Relaxed crystal structures

SrSnSe2 (P4/mmm), relaxed in r2SCAN+rVV10:
{"group": "P4/mmm", "cell": {"a": 4.33, "c": 6.123}, "sites": [["Sr", "1a", 0, 0, 0], ["Sn", "1d", 0.5, 0.5, 0.5], ["Se", "1b", 0, 0, 0.5], ["Se", "1c", 0.5, 0.5, 0]]}

BiAuSe2 (C2/m), relaxed in r2SCAN+rVV10:
{"group": "C2/m", "cell": {"a": 7.135, "b": 4.213, "c": 6.731, "beta": 108.17}, "sites": [["Bi", "2a", 0, 0, 0], ["Au", "2d", 0, 0.5, 0.5], ["Se", "4i", 0.7429, 0, 0.2701]]}

AgAuSe2 (P42/mmc), relaxed in r2SCAN:
{"group": "P4_2/mmc", "cell": {"a": 3.907, "c": 13.281}, "sites": [["Au", "2b", 0.5, 0.5, 0], ["Ag", "2e", 0, 0, 0.25], ["Se", "4i", 0, 0.5, 0.12]]}

CuSbSe2 (P3m1), relaxed in r2SCAN+rVV10:
{"group": "P3m1", "cell": {"a": 4.042, "c": 6.554}, "sites": [["Sb", "1a", 0, 0, 0], ["Se", "1b", "1/3", "2/3", 0.2344], ["Cu", "1b", "1/3", "2/3", 0.5996], ["Se", "1c", "2/3", "1/3", 0.7076]]}

CuSbSe2 (Pm), relaxed in r2SCAN+rVV10:
{"group": "Pm", "cell": {"a": 4.067, "b": 4.091, "c": 6.385, "beta": 111.64}, "sites": [["Se", "1b", 0, 0.5, 0], ["Cu", "1b", 0.3583, 0.5, 0.7639], ["Sb", "1a", 0.4301, 0, 0.2283], ["Se", "1a", 0.2262, 0, 0.5659]]}

AgInSe2 (P3m1), relaxed in r2SCAN+rVV10:
{"group": "P3m1", "cell": {"a": 3.961, "c": 7.157}, "sites": [["In", "1a", 0, 0, 0], ["Se", "1b", "1/3", "2/3", 0.1997], ["Ag", "1b", "1/3", "2/3", 0.5539], ["Se", "1c", "2/3", "1/3", 0.7662]]}

CuSbSe2 (Cmc21), relaxed in r2SCAN:
{"group": "Cmc2_1", "cell": {"a": 4.014, "b": 15.698, "c": 6.342}, "sites": [["Cu", "4a", 0, 0.9176, 0.2461], ["Se", "4a", 0, 0.064, 0.1211], ["Sb", "4a", 0, 0.6723, 0.2233], ["Se", "4a", 0, 0.6534, 0.6303]]}
